Relaxed point defects in Ti3SiN2 (P63/mmc)

Each is one defect in a periodic cell, named by the atoms that it adds and removes. Nearby atoms may have rearranged, and its site needn't be the most stable one. Unless it was free, the lattice is the bulk crystal's, which may come from another functional.

One interstitial H atom (HN16Si8Ti24), relaxed in r2SCAN with the lattice free:
49
Lattice="2.9755 5.1537 0 2.9755 -5.1537 0 0 0 -17.75" pbc="T T T"
N 2.978 -1.732 -16.535
N 1.493 0.841 -16.535
N 4.463 0.841 -16.535
N 2.978 3.419 -16.545
Ti 2.978 -3.453 -15.363
Ti 1.491 -0.875 -15.352
Ti 4.465 -0.875 -15.352
Ti 2.978 1.7 -15.352
Si 2.978 -0.017 -13.336
Si 1.487 2.558 -13.335
Si 4.469 2.558 -13.335
Si 2.978 5.141 -13.335
Ti 2.978 -3.453 -11.32
Ti 1.491 -0.875 -11.326
Ti 4.465 -0.875 -11.326
Ti 2.978 1.7 -11.326
N 2.978 -1.736 -10.132
N 1.489 0.843 -10.132
N 4.466 0.843 -10.132
N 2.978 3.419 -10.132
Ti 2.978 -0.017 -8.898
Ti 1.485 2.557 -8.911
Ti 4.47 2.557 -8.911
Ti 2.978 5.142 -8.911
N 2.978 -3.453 -7.673
N 1.501 -0.869 -7.682
N 4.454 -0.869 -7.682
N 2.978 1.688 -7.682
Ti 2.978 3.419 -6.57
Ti 2.978 -1.74 -6.455
Ti 1.485 0.845 -6.455
Ti 4.47 0.845 -6.455
Si 2.978 -0.017 -4.464
Si 1.624 2.637 -4.488
Si 4.332 2.637 -4.488
Si 2.978 4.982 -4.488
H 2.978 -3.453 -3.46
Ti 2.978 -1.755 -2.476
Ti 1.472 0.852 -2.476
Ti 4.483 0.852 -2.476
Ti 2.978 3.419 -2.383
N 2.978 -3.453 -1.196
N 1.5 -0.87 -1.249
N 4.455 -0.87 -1.249
N 2.978 1.689 -1.249
Ti 2.978 -0.017 -0.025
Ti 1.487 2.559 0.002
Ti 4.468 2.559 0.002
Ti 2.978 5.14 0.002

One interstitial B atom (BN36Si18Ti54), relaxed in r2SCAN with the lattice free:
109
Lattice="4.471 7.7439 0 4.471 -7.7439 0 0 0 -17.6699" pbc="T T T"
N 4.472 -4.325 -16.482
N 2.984 -1.737 -16.463
N 5.96 -1.737 -16.463
N 1.486 0.846 -16.482
N 4.472 0.841 -16.463
N 7.458 0.846 -16.482
N 2.975 3.421 -16.461
N 5.969 3.421 -16.461
N 4.472 6.014 -16.461
Ti 4.472 -6.04 -15.296
Ti 2.985 -3.462 -15.278
Ti 5.959 -3.462 -15.278
Ti 1.491 -0.873 -15.278
Ti 4.472 -0.878 -15.265
Ti 7.453 -0.873 -15.278
Ti 2.978 1.702 -15.278
Ti 5.966 1.702 -15.278
Ti 4.472 4.285 -15.266
Si 1.5 -2.594 -13.272
Si 4.472 -2.609 -13.272
Si 2.973 -0.012 -13.272
Si 5.972 -0.012 -13.272
Si 1.48 2.557 -13.272
Si 4.472 2.554 -13.272
Si 7.464 2.557 -13.272
Si 2.973 5.15 -13.272
Si 4.472 7.74 -13.272
Ti 2.985 -3.462 -11.265
Ti 5.959 -3.462 -11.265
Ti 1.491 -0.873 -11.265
Ti 4.472 -0.878 -11.278
Ti 7.453 -0.873 -11.265
Ti 2.978 1.702 -11.265
Ti 5.966 1.702 -11.265
Ti 4.472 4.285 -11.278
Ti 4.472 -6.04 -11.248
N 4.472 -4.325 -10.062
N 2.984 -1.737 -10.08
N 5.96 -1.737 -10.08
N 1.486 0.846 -10.062
N 4.472 0.841 -10.08
N 7.458 0.846 -10.062
N 2.975 3.421 -10.083
N 5.969 3.421 -10.083
N 4.472 6.014 -10.083
Ti 4.472 -2.603 -8.858
Ti 2.978 -0.015 -8.858
Ti 5.967 -0.015 -8.858
Ti 4.472 2.572 -8.874
Ti 2.989 5.141 -8.874
Ti 5.956 5.141 -8.874
Ti 1.49 2.563 -8.828
Ti 7.454 2.563 -8.828
Ti 4.472 7.728 -8.828
N 4.472 4.285 -7.69
N 4.472 -6.04 -7.591
N 2.996 -3.465 -7.622
N 5.949 -3.465 -7.622
N 1.493 -0.863 -7.622
N 4.472 -0.878 -7.633
N 7.451 -0.863 -7.622
N 2.97 1.694 -7.622
N 5.974 1.694 -7.622
Ti 2.977 -1.741 -6.461
Ti 5.968 -1.741 -6.461
Ti 4.472 0.849 -6.461
Ti 3.006 3.439 -6.491
Ti 5.938 3.439 -6.491
Ti 4.472 5.978 -6.491
Ti 4.472 -4.341 -6.323
Ti 1.473 0.854 -6.323
Ti 7.471 0.854 -6.323
B 4.472 -6.04 -4.437
Si 4.472 -2.491 -4.437
Si 3.075 -0.071 -4.437
Si 5.869 -0.071 -4.437
Si 4.472 2.594 -4.437
Si 1.753 2.715 -4.437
Si 7.191 2.715 -4.437
Si 3.007 5.131 -4.437
Si 5.937 5.131 -4.437
Si 4.472 7.424 -4.437
Ti 4.472 -4.341 -2.551
Ti 1.473 0.854 -2.551
Ti 7.471 0.854 -2.551
Ti 2.977 -1.741 -2.412
Ti 5.968 -1.741 -2.412
Ti 4.472 0.849 -2.412
Ti 3.006 3.439 -2.383
Ti 5.938 3.439 -2.383
Ti 4.472 5.978 -2.383
N 4.472 -6.04 -1.282
N 2.996 -3.465 -1.252
N 5.949 -3.465 -1.252
N 1.493 -0.863 -1.252
N 7.451 -0.863 -1.252
N 2.97 1.694 -1.252
N 5.974 1.694 -1.252
N 4.472 -0.878 -1.241
N 4.472 4.285 -1.184
Ti 4.472 -2.603 -0.015
Ti 2.978 -0.015 -0.015
Ti 5.967 -0.015 -0.015
Ti 1.49 2.563 -0.045
Ti 4.472 2.572 0
Ti 7.454 2.563 -0.045
Ti 2.989 5.141 0
Ti 5.956 5.141 0
Ti 4.472 7.728 -0.045

One interstitial C atom (CN36Si18Ti54), relaxed in r2SCAN with the lattice free:
109
Lattice="4.4707 7.7434 0 4.4707 -7.7434 0 0 0 -17.7303" pbc="T T T"
Ti 4.477 -2.578 -17.722
Ti 7.444 -2.578 -17.722
Ti 0 0 -17.724
Ti 2.98 0 -17.724
Ti 5.961 -0.008 -17.722
Ti 1.49 2.58 -17.724
N 4.469 -4.304 -16.505
N 2.978 -1.723 -16.505
N 5.961 -1.722 -16.499
N 1.49 0.86 -16.503
N 4.47 0.862 -16.505
N 7.451 0.862 -16.505
N 2.982 3.439 -16.505
N 5.961 3.441 -16.495
N 4.473 6.021 -16.505
Ti 4.472 -6.024 -15.307
Ti 2.981 -3.442 -15.306
Ti 5.961 -3.441 -15.305
Ti 1.49 -0.859 -15.307
Ti 4.471 -0.862 -15.305
Ti 7.45 -0.862 -15.305
Ti 2.979 1.719 -15.307
Ti 5.961 1.719 -15.306
Ti 4.47 4.302 -15.306
Si 5.961 -5.16 -13.303
Si 4.472 -2.581 -13.303
Si 7.449 -2.581 -13.303
Si 2.983 -0.002 -13.303
Si 5.961 -0.002 -13.303
Si 8.939 -0.002 -13.303
Si 4.474 2.582 -13.303
Si 7.447 2.582 -13.303
Si 5.961 5.157 -13.303
Ti 4.472 -6.024 -11.299
Ti 2.981 -3.442 -11.301
Ti 5.961 -3.441 -11.301
Ti 1.49 -0.859 -11.299
Ti 4.471 -0.862 -11.301
Ti 7.45 -0.862 -11.301
Ti 2.979 1.719 -11.299
Ti 5.961 1.719 -11.301
Ti 4.47 4.302 -11.301
N 4.469 -4.304 -10.101
N 2.978 -1.723 -10.101
N 5.961 -1.721 -10.108
N 1.49 0.86 -10.104
N 4.47 0.862 -10.101
N 7.451 0.862 -10.101
N 2.982 3.439 -10.101
N 5.961 3.441 -10.111
N 4.473 6.021 -10.101
Ti 4.477 -2.578 -8.885
Ti 7.444 -2.578 -8.885
Ti 0 0 -8.882
Ti 2.98 0 -8.882
Ti 5.961 -0.008 -8.885
Ti 1.49 2.58 -8.882
Ti 4.481 2.586 -8.86
Ti 7.441 2.586 -8.86
Ti 5.961 5.15 -8.86
N 4.469 -6.023 -7.657
N 2.976 -3.445 -7.654
N 5.961 -3.44 -7.659
N 1.49 -0.862 -7.657
N 4.473 -0.862 -7.659
N 7.449 -0.862 -7.659
N 2.981 1.721 -7.657
N 5.961 1.725 -7.654
N 4.475 4.298 -7.654
Ti 4.464 -4.287 -6.476
Ti 2.991 -1.735 -6.476
Ti 1.49 0.86 -6.451
Ti 4.487 0.857 -6.476
Ti 7.434 0.857 -6.476
Ti 2.987 3.457 -6.476
Ti 4.46 6.008 -6.476
Ti 5.961 -1.721 -6.435
Ti 5.961 3.441 -6.415
Si 3.045 -5.201 -4.438
Si 5.961 -5.031 -4.438
Si 4.442 -2.598 -4.438
Si 1.49 -2.507 -4.438
Si 3.094 -0.067 -4.438
Si 8.827 -0.067 -4.438
Si 5.961 0.032 -4.438
C 1.49 0.86 -4.438
Si 4.405 2.543 -4.438
Si 3.008 5.145 -4.438
Ti 5.961 3.441 -2.462
Ti 4.464 -4.287 -2.4
Ti 2.991 -1.735 -2.4
Ti 5.961 -1.721 -2.441
Ti 1.49 0.86 -2.425
Ti 4.487 0.857 -2.4
Ti 7.434 0.857 -2.4
Ti 2.987 3.457 -2.4
Ti 4.46 6.008 -2.4
N 4.469 -6.023 -1.219
N 2.976 -3.445 -1.223
N 5.961 -3.44 -1.217
N 1.49 -0.862 -1.219
N 4.473 -0.862 -1.217
N 7.449 -0.862 -1.217
N 2.981 1.721 -1.219
N 5.961 1.725 -1.223
N 4.475 4.298 -1.223
Ti 4.481 2.586 -0.017
Ti 7.441 2.586 -0.017
Ti 5.961 5.15 -0.017

One interstitial O atom (N36OSi18Ti54), relaxed in r2SCAN with the lattice free:
109
Lattice="4.4626 7.7295 0 4.4626 -7.7295 0 0 0 -17.7533" pbc="T T T"
Ti 5.95 -5.15 -17.737
Ti 4.468 -2.574 -17.749
Ti 7.432 -2.574 -17.749
Ti 2.978 -0.003 -17.737
Ti 5.95 -0.007 -17.749
Ti 8.922 -0.003 -17.737
N 4.46 -4.295 -16.527
N 2.973 -1.721 -16.527
N 5.95 -1.718 -16.524
N 1.487 0.858 -16.519
N 4.464 0.861 -16.527
N 7.436 0.861 -16.527
N 2.978 3.434 -16.527
N 5.95 3.435 -16.531
N 4.464 6.009 -16.527
Ti 4.462 -6.012 -15.325
Ti 2.975 -3.436 -15.328
Ti 5.95 -3.434 -15.326
Ti 1.487 -0.86 -15.325
Ti 4.464 -0.86 -15.326
Ti 7.436 -0.86 -15.326
Ti 2.976 1.717 -15.325
Ti 5.95 1.717 -15.328
Ti 4.462 4.294 -15.328
Si 5.95 -5.151 -13.321
Si 4.461 -2.578 -13.321
Si 2.978 -0.002 -13.321
Si 5.95 0.001 -13.321
Si 8.922 -0.002 -13.321
Si 4.471 2.581 -13.321
Si 7.429 2.581 -13.321
Si 5.95 5.143 -13.321
Si 2.976 5.151 -13.321
Ti 4.462 -6.012 -11.316
Ti 2.975 -3.436 -11.313
Ti 5.95 -3.434 -11.315
Ti 1.487 -0.86 -11.316
Ti 4.464 -0.86 -11.315
Ti 7.436 -0.86 -11.315
Ti 2.976 1.717 -11.316
Ti 5.95 1.717 -11.313
Ti 4.462 4.294 -11.313
N 4.46 -4.295 -10.114
N 2.973 -1.721 -10.114
N 5.95 -1.718 -10.117
N 1.487 0.858 -10.122
N 4.464 0.861 -10.114
N 7.436 0.861 -10.114
N 2.978 3.434 -10.114
N 5.95 3.435 -10.11
N 4.464 6.009 -10.114
Ti 5.95 -5.15 -8.904
Ti 4.468 -2.574 -8.892
Ti 7.432 -2.574 -8.892
Ti 2.978 -0.003 -8.904
Ti 5.95 -0.007 -8.892
Ti 8.922 -0.003 -8.904
Ti 4.465 2.577 -8.874
Ti 7.436 2.577 -8.874
Ti 5.95 5.15 -8.874
N 4.471 -6.018 -7.673
N 2.968 -3.44 -7.664
N 5.95 -3.432 -7.667
N 4.466 -0.862 -7.667
N 7.434 -0.862 -7.667
N 1.487 -0.849 -7.673
N 2.966 1.712 -7.673
N 5.95 1.724 -7.664
N 4.469 4.29 -7.664
Ti 4.462 -4.286 -6.476
Ti 2.982 -1.723 -6.476
Ti 1.487 0.858 -6.501
Ti 4.47 0.854 -6.476
Ti 7.43 0.854 -6.476
Ti 2.976 3.443 -6.476
Ti 4.455 6.006 -6.476
Ti 5.95 -1.718 -6.431
Ti 5.95 3.435 -6.419
Si 3.055 -5.2 -4.444
Si 5.95 -4.951 -4.444
Si 4.415 -2.605 -4.444
Si 1.487 -2.485 -4.444
Si 3.151 -0.102 -4.444
Si 8.749 -0.102 -4.444
Si 5.95 0.054 -4.444
O 1.487 0.858 -4.444
Si 4.383 2.53 -4.444
Si 3.023 5.125 -4.444
Ti 5.95 -1.718 -2.456
Ti 5.95 3.435 -2.469
Ti 4.462 -4.286 -2.412
Ti 2.982 -1.723 -2.412
Ti 1.487 0.858 -2.387
Ti 4.47 0.854 -2.412
Ti 7.43 0.854 -2.412
Ti 2.976 3.443 -2.412
Ti 4.455 6.006 -2.412
N 4.471 -6.018 -1.215
N 2.968 -3.44 -1.224
N 5.95 -3.432 -1.22
N 4.466 -0.862 -1.22
N 7.434 -0.862 -1.22
N 1.487 -0.849 -1.215
N 2.966 1.712 -1.215
N 5.95 1.724 -1.224
N 4.469 4.29 -1.224
Ti 4.465 2.577 -0.014
Ti 7.436 2.577 -0.014
Ti 5.95 5.15 -0.014

One interstitial P atom (N36PSi18Ti54), relaxed in r2SCAN with the lattice free:
109
Lattice="4.4842 7.7669 0 4.4842 -7.7669 0 0 0 -17.6846" pbc="T T T"
Ti 4.485 2.583 -17.664
Ti 2.993 5.168 -17.664
Ti 5.978 5.168 -17.664
N 4.485 -4.329 -16.482
N 2.993 -1.733 -16.461
N 5.978 -1.733 -16.461
N 1.492 0.857 -16.482
N 4.485 0.852 -16.461
N 7.479 0.857 -16.482
N 2.983 3.439 -16.458
N 5.988 3.439 -16.458
N 4.485 6.041 -16.458
Ti 4.485 -6.05 -15.311
Ti 2.996 -3.462 -15.282
Ti 5.974 -3.462 -15.282
Ti 1.497 -0.866 -15.282
Ti 4.485 -0.872 -15.278
Ti 7.473 -0.866 -15.282
Ti 2.986 1.713 -15.282
Ti 5.984 1.713 -15.282
Ti 4.485 4.306 -15.265
Si 4.485 -7.754 -13.28
Si 3.009 -5.197 -13.28
Si 5.962 -5.197 -13.28
Si 1.506 -2.592 -13.28
Si 4.485 -2.597 -13.28
Si 7.465 -2.592 -13.28
Si 2.991 -0.009 -13.28
Si 5.979 -0.009 -13.28
Si 4.485 2.569 -13.28
Ti 2.996 -3.462 -11.278
Ti 5.974 -3.462 -11.278
Ti 1.497 -0.866 -11.278
Ti 4.485 -0.872 -11.282
Ti 7.473 -0.866 -11.278
Ti 2.986 1.713 -11.278
Ti 5.984 1.713 -11.278
Ti 4.485 4.306 -11.295
Ti 4.485 -6.05 -11.249
N 4.485 -4.329 -10.078
N 2.993 -1.733 -10.099
N 5.978 -1.733 -10.099
N 1.492 0.857 -10.078
N 4.485 0.852 -10.099
N 7.479 0.857 -10.078
N 2.983 3.439 -10.102
N 5.988 3.439 -10.102
N 4.485 6.041 -10.102
Ti 4.485 -2.605 -8.873
Ti 2.984 -0.005 -8.873
Ti 5.987 -0.005 -8.873
Ti 4.485 2.583 -8.896
Ti 2.993 5.168 -8.896
Ti 5.978 5.168 -8.896
Ti 2.996 -5.19 -8.85
Ti 0.001 -0.003 -8.85
Ti 1.491 2.577 -8.85
N 4.485 4.306 -7.732
N 4.485 -6.05 -7.605
N 3.009 -3.465 -7.638
N 5.962 -3.465 -7.638
N 1.501 -0.853 -7.638
N 4.485 -0.872 -7.641
N 7.47 -0.853 -7.638
N 2.977 1.704 -7.638
N 5.993 1.704 -7.638
Ti 2.985 -1.738 -6.471
Ti 5.986 -1.738 -6.471
Ti 4.485 0.861 -6.471
Ti 3.022 3.462 -6.548
Ti 5.948 3.462 -6.548
Ti 4.485 5.995 -6.548
Ti 4.485 -4.314 -6.336
Ti 1.504 0.85 -6.336
Ti 7.466 0.85 -6.336
P 4.485 -6.05 -4.438
Si 4.485 -2.458 -4.438
Si 3.111 -0.078 -4.438
Si 5.859 -0.078 -4.438
Si 4.485 2.651 -4.438
Si 1.935 2.834 -4.438
Si 7.036 2.834 -4.438
Si 3.052 5.134 -4.438
Si 5.918 5.134 -4.438
Si 4.485 7.251 -4.438
Ti 4.485 -4.314 -2.539
Ti 1.504 0.85 -2.539
Ti 7.466 0.85 -2.539
Ti 2.985 -1.738 -2.405
Ti 5.986 -1.738 -2.405
Ti 4.485 0.861 -2.405
Ti 3.022 3.462 -2.327
Ti 5.948 3.462 -2.327
Ti 4.485 5.995 -2.327
N 4.485 -6.05 -1.27
N 3.009 -3.465 -1.238
N 5.962 -3.465 -1.238
N 1.501 -0.853 -1.238
N 4.485 -0.872 -1.235
N 7.47 -0.853 -1.238
N 2.977 1.704 -1.238
N 5.993 1.704 -1.238
N 4.485 4.306 -1.144
Ti 2.996 -5.19 -0.026
Ti 4.485 -2.605 -0.002
Ti 0.001 -0.003 -0.026
Ti 2.984 -0.005 -0.002
Ti 5.987 -0.005 -0.002
Ti 1.491 2.577 -0.026

One interstitial F atom (FN36Si18Ti54), relaxed in r2SCAN with the lattice free:
109
Lattice="4.4709 7.7439 0 4.4709 -7.7439 0 0 0 -17.7508" pbc="T T T"
Ti 4.483 -2.578 -17.74
Ti 7.442 -2.578 -17.74
Ti 0.004 -0.001 -17.735
Ti 2.978 -0.001 -17.735
Ti 5.962 -0.015 -17.74
Ti 1.491 2.575 -17.735
N 4.472 -4.304 -16.52
N 2.982 -1.724 -16.52
N 5.962 -1.724 -16.518
N 1.491 0.858 -16.513
N 4.473 0.857 -16.52
N 7.452 0.857 -16.52
N 2.982 3.44 -16.52
N 5.962 3.439 -16.522
N 4.471 6.02 -16.52
Ti 4.472 -6.026 -15.325
Ti 2.982 -3.444 -15.321
Ti 5.962 -3.442 -15.325
Ti 1.491 -0.864 -15.325
Ti 4.475 -0.865 -15.325
Ti 7.45 -0.865 -15.325
Ti 2.982 1.718 -15.325
Ti 5.962 1.718 -15.321
Ti 4.472 4.299 -15.321
Si 4.471 -2.585 -13.319
Si 2.983 -0.003 -13.319
Si 5.962 -0.002 -13.319
Si 1.491 2.579 -13.319
Si 4.477 2.581 -13.319
Si 7.448 2.581 -13.319
Si 2.983 5.159 -13.319
Si 5.962 5.154 -13.319
Si 4.471 7.74 -13.319
Ti 4.472 -6.026 -11.313
Ti 2.982 -3.444 -11.316
Ti 5.962 -3.442 -11.313
Ti 1.491 -0.864 -11.313
Ti 4.475 -0.865 -11.313
Ti 7.45 -0.865 -11.313
Ti 2.982 1.718 -11.313
Ti 5.962 1.718 -11.316
Ti 4.472 4.299 -11.316
N 4.472 -4.304 -10.117
N 2.982 -1.724 -10.117
N 5.962 -1.724 -10.119
N 1.491 0.858 -10.124
N 4.473 0.857 -10.117
N 7.452 0.857 -10.117
N 2.982 3.44 -10.117
N 5.962 3.439 -10.116
N 4.471 6.02 -10.117
Ti 4.483 -2.578 -8.897
Ti 7.442 -2.578 -8.897
Ti 0.004 -0.001 -8.903
Ti 2.978 -0.001 -8.903
Ti 5.962 -0.015 -8.897
Ti 1.491 2.575 -8.903
Ti 4.474 2.58 -8.884
Ti 7.451 2.58 -8.884
Ti 5.962 5.157 -8.884
N 4.49 -6.036 -7.671
N 2.972 -3.45 -7.679
N 5.962 -3.429 -7.665
N 4.485 -0.871 -7.665
N 7.439 -0.871 -7.665
N 1.491 -0.843 -7.671
N 2.964 1.708 -7.671
N 5.962 1.729 -7.679
N 4.482 4.294 -7.679
Ti 4.461 -4.298 -6.503
Ti 2.982 -1.737 -6.503
Ti 1.491 0.858 -6.484
Ti 4.484 0.864 -6.503
Ti 7.441 0.864 -6.503
Ti 2.993 3.446 -6.503
Ti 4.472 6.007 -6.503
Ti 5.962 -1.724 -6.358
Ti 5.962 3.439 -6.422
Si 3.087 -5.226 -4.443
Si 5.962 -4.583 -4.443
Si 4.276 -2.698 -4.443
Si 1.491 -2.463 -4.443
Si 3.486 -0.294 -4.443
Si 8.439 -0.294 -4.443
Si 5.962 0.224 -4.443
F 1.491 0.858 -4.443
Si 4.367 2.518 -4.443
Si 3.178 5.046 -4.443
Ti 5.962 -1.724 -2.529
Ti 5.962 3.439 -2.464
Ti 4.461 -4.298 -2.383
Ti 2.982 -1.737 -2.383
Ti 1.491 0.858 -2.403
Ti 4.484 0.864 -2.383
Ti 7.441 0.864 -2.383
Ti 2.993 3.446 -2.383
Ti 4.472 6.007 -2.383
N 4.49 -6.036 -1.215
N 2.972 -3.45 -1.208
N 5.962 -3.429 -1.222
N 4.485 -0.871 -1.222
N 7.439 -0.871 -1.222
N 1.491 -0.843 -1.215
N 2.964 1.708 -1.215
N 5.962 1.729 -1.208
N 4.482 4.294 -1.208
Ti 4.474 2.58 -0.003
Ti 7.451 2.58 -0.003
Ti 5.962 5.157 -0.003

One interstitial He atom (HeN36Si18Ti54), relaxed in r2SCAN with the lattice free:
109
Lattice="4.4673 7.7375 0 4.4673 -7.7375 0 0 0 -17.7477" pbc="T T T"
Ti 5.945 -5.168 -17.742
Ti 1.491 -2.582 -17.739
Ti 7.433 -2.582 -17.739
Ti 8.929 0 -17.742
Ti 4.462 2.565 -17.739
Ti 7.446 2.569 -17.742
N 4.462 -4.305 -16.526
N 2.973 -1.726 -16.515
N 5.952 -1.726 -16.515
N 1.484 0.853 -16.526
N 4.462 0.854 -16.515
N 7.44 0.853 -16.526
N 2.971 3.431 -16.521
N 5.953 3.431 -16.521
N 4.462 6.014 -16.521
Ti 4.462 -6.025 -15.33
Ti 2.975 -3.447 -15.327
Ti 5.949 -3.447 -15.327
Ti 1.484 -0.864 -15.327
Ti 4.462 -0.866 -15.334
Ti 7.44 -0.864 -15.327
Ti 2.971 1.712 -15.327
Ti 5.953 1.712 -15.327
Ti 4.462 4.292 -15.324
Si 5.945 -5.168 -13.321
Si 4.462 -2.579 -13.322
Si 7.436 -2.583 -13.323
Si 2.979 -0.01 -13.322
Si 5.945 -0.01 -13.322
Si 8.929 0.001 -13.321
Si 4.462 2.568 -13.323
Si 7.446 2.569 -13.321
Si 5.956 5.154 -13.323
Ti 4.462 -6.025 -11.298
Ti 2.976 -3.446 -11.316
Ti 5.949 -3.446 -11.316
Ti 1.485 -0.864 -11.316
Ti 4.462 -0.866 -11.312
Ti 7.439 -0.864 -11.316
Ti 2.972 1.711 -11.316
Ti 5.953 1.711 -11.316
Ti 4.462 4.292 -11.33
N 4.462 -4.309 -10.11
N 2.978 -1.723 -10.12
N 5.947 -1.723 -10.12
N 4.462 0.848 -10.12
N 1.48 0.855 -10.11
N 7.444 0.855 -10.11
N 2.966 3.428 -10.126
N 5.958 3.428 -10.126
N 4.462 6.02 -10.126
Ti 5.946 -5.168 -8.876
Ti 4.462 -2.594 -8.893
Ti 7.438 -2.585 -8.921
Ti 2.966 -0.002 -8.893
Ti 5.958 -0.002 -8.893
Ti 8.929 0 -8.876
Ti 4.462 2.57 -8.921
Ti 7.446 2.57 -8.876
Ti 5.953 5.153 -8.921
N 2.983 -3.445 -7.669
N 5.942 -3.445 -7.669
N 1.489 -0.858 -7.669
N 4.462 -0.866 -7.658
N 7.435 -0.858 -7.669
N 2.969 1.704 -7.669
N 5.955 1.704 -7.669
N 4.462 4.292 -7.728
N 4.462 -6.025 -7.631
Ti 2.968 -1.729 -6.47
Ti 5.957 -1.729 -6.47
Ti 4.462 0.859 -6.47
Ti 3.001 3.449 -6.537
Ti 5.923 3.449 -6.537
Ti 4.462 5.979 -6.537
Ti 4.462 -4.309 -6.409
Ti 1.48 0.855 -6.409
Ti 7.444 0.855 -6.409
Si 4.462 -2.554 -4.452
Si 3 -0.022 -4.452
Si 5.924 -0.022 -4.452
Si 4.462 2.591 -4.458
Si 1.764 2.735 -4.495
Si 7.16 2.735 -4.495
Si 2.989 5.143 -4.458
Si 5.935 5.143 -4.458
Si 4.462 7.407 -4.495
He 4.462 -6.025 -3.504
Ti 4.462 -4.236 -2.437
Ti 2.978 -1.723 -2.433
Ti 5.946 -1.723 -2.433
Ti 1.544 0.819 -2.437
Ti 4.462 0.848 -2.433
Ti 7.381 0.819 -2.437
Ti 2.988 3.441 -2.382
Ti 5.936 3.441 -2.382
Ti 4.462 5.994 -2.382
N 4.462 -6.025 -1.274
N 2.978 -3.445 -1.222
N 5.947 -3.445 -1.222
N 1.487 -0.862 -1.222
N 4.462 -0.866 -1.228
N 7.438 -0.862 -1.222
N 2.971 1.709 -1.222
N 5.953 1.709 -1.222
N 4.462 4.292 -1.199
Ti 4.462 -2.586 -0.003
Ti 2.973 -0.006 -0.003
Ti 5.951 -0.006 -0.003

One interstitial Cl atom (ClN36Si18Ti54), relaxed in r2SCAN with the lattice free:
109
Lattice="8.97 0.0027 -0.0136 4.4827 -7.7878 -0.006 0.0262 0.0017 -17.7467" pbc="T T T"
Ti 10.432 -2.598 -17.755
Ti 5.937 -5.2 -17.696
Ti 8.934 -5.203 -17.729
Ti 11.909 -5.198 -17.729
Ti 4.442 -2.592 -17.685
Ti 7.434 -2.6 -17.717
Ti 2.965 -0.008 -17.744
Ti 5.939 0 -17.722
Ti 8.925 0 -17.713
N 5.947 -6.931 -16.496
N 8.929 -6.925 -16.509
N 11.921 -6.925 -16.506
N 4.444 -4.333 -16.49
N 7.44 -4.334 -16.497
N 10.423 -4.331 -16.509
N 2.95 -1.734 -16.492
N 5.944 -1.73 -16.486
N 8.934 -1.734 -16.494
Ti 4.449 -6.061 -15.304
Ti 7.443 -6.066 -15.313
Ti 10.428 -6.06 -15.331
Ti 2.95 -3.468 -15.307
Ti 5.946 -3.466 -15.297
Ti 8.936 -3.464 -15.313
Ti 1.465 -0.87 -15.304
Ti 4.446 -0.866 -15.313
Ti 7.438 -0.864 -15.302
Si 10.418 -7.776 -13.313
Si 5.952 -5.203 -13.309
Si 8.949 -5.197 -13.313
Si 11.913 -5.195 -13.317
Si 4.439 -2.589 -13.306
Si 7.455 -2.597 -13.311
Si 10.431 -2.594 -13.315
Si 2.962 -0.011 -13.304
Si 8.949 -0.002 -13.313
Ti 4.455 -6.061 -11.304
Ti 7.447 -6.065 -11.31
Ti 10.433 -6.059 -11.3
Ti 2.956 -3.466 -11.299
Ti 5.951 -3.465 -11.321
Ti 8.944 -3.464 -11.322
Ti 1.469 -0.873 -11.303
Ti 4.454 -0.866 -11.302
Ti 7.446 -0.864 -11.322
N 5.957 -6.927 -10.122
N 8.943 -6.93 -10.119
N 11.93 -6.922 -10.126
N 4.456 -4.335 -10.116
N 7.448 -4.337 -10.132
N 10.443 -4.328 -10.12
N 2.963 -1.738 -10.111
N 5.948 -1.728 -10.131
N 8.952 -1.732 -10.133
Ti 10.44 -7.783 -8.904
Ti 13.422 -7.777 -8.912
Ti 5.949 -5.2 -8.887
Ti 8.951 -5.209 -8.912
Ti 11.941 -5.2 -8.883
Ti 4.467 -2.604 -8.911
Ti 7.443 -2.596 -8.932
Ti 10.445 -2.602 -8.879
Ti 2.981 -0.003 -8.88
N 4.453 -6.054 -7.655
N 7.475 -6.087 -7.665
N 10.438 -6.063 -7.673
N 2.977 -3.477 -7.662
N 5.949 -3.468 -7.715
N 8.944 -3.469 -7.697
N 1.484 -0.868 -7.655
N 7.45 -0.849 -7.711
N 4.456 -0.86 -7.646
Ti 7.481 -4.314 -6.612
Ti 5.987 -1.766 -6.568
Ti 5.947 -6.978 -6.533
Ti 11.965 -6.952 -6.473
Ti 4.464 -4.293 -6.526
Ti 8.919 -1.731 -6.526
Ti 8.96 -6.917 -6.369
Ti 10.417 -4.322 -6.431
Ti 2.98 -1.764 -6.405
Si 8.552 -5.13 -4.47
Si 7.473 -2.776 -4.487
Si 10.199 -2.355 -4.452
Si 0.063 -0.011 -4.458
Si 10.732 -5.929 -4.441
Si 3.046 -3.928 -4.432
Si 4.715 -2.258 -4.445
Si 6.36 -0.443 -4.44
Si 2.811 -0.04 -4.443
Cl 5.785 -5.196 -3.892
Ti 8.947 -6.927 -2.51
Ti 10.371 -4.314 -2.459
Ti 2.941 -1.764 -2.46
Ti 5.898 -6.987 -2.357
Ti 11.91 -6.975 -2.396
Ti 8.882 -1.735 -2.376
Ti 4.405 -4.265 -2.282
Ti 7.401 -4.339 -2.332
Ti 5.943 -1.743 -2.295
N 4.407 -6.057 -1.195
N 7.429 -6.085 -1.22
N 10.398 -6.057 -1.209
N 2.9 -3.465 -1.173
N 5.906 -3.466 -1.152
N 8.905 -3.468 -1.2
N 1.439 -0.896 -1.199
N 4.413 -0.862 -1.216
N 7.418 -0.856 -1.166
